Relaxed surfaces of N9Sc6Ti6Zn8 (P-3)

Miller indices refer to the conventional cell with roughly a = 5.4 Å, c = 14.6 Å. A slab's termination, or an adsorbate's site, needn't be the most stable one. Unless it was free, the lattice is the bulk crystal's, which may come from another functional.

A (0001) slab (N9Sc6Ti6Zn8, net moment 2.2 μB), relaxed in r2SCAN:
29
Lattice="5.3502 0 0 -2.6751 4.6334 0 0 0 28.1421" pbc="T T F"
Zn 2.675 1.544 7.426
Zn 0.073 1.545 8.12
Zn -1.373 3.798 8.12
Zn 1.3 3.924 8.12
Ti 2.675 1.544 10.206
Ti 0 0 10.356
Ti 0 3.089 10.359
N -0.891 1.545 11.393
N 1.783 3.09 11.393
N -0.892 4.632 11.393
Sc 3.564 0.008 12.783
Sc 0.9 1.543 12.783
Sc 3.562 3.082 12.783
N 0 0 14.071
N 2.675 1.544 14.063
N 0 3.089 14.079
Sc -0.887 1.551 15.359
Sc 1.775 3.09 15.359
Sc -0.889 4.626 15.359
N 3.567 0.001 16.749
N 0.892 1.544 16.749
N 3.566 3.089 16.749
Ti 0 0 17.786
Ti 2.675 1.544 17.783
Ti 0 3.089 17.936
Zn 1.375 0.71 20.023
Zn 4.048 0.836 20.023
Zn 2.602 3.088 20.023
Zn 0 3.089 20.716
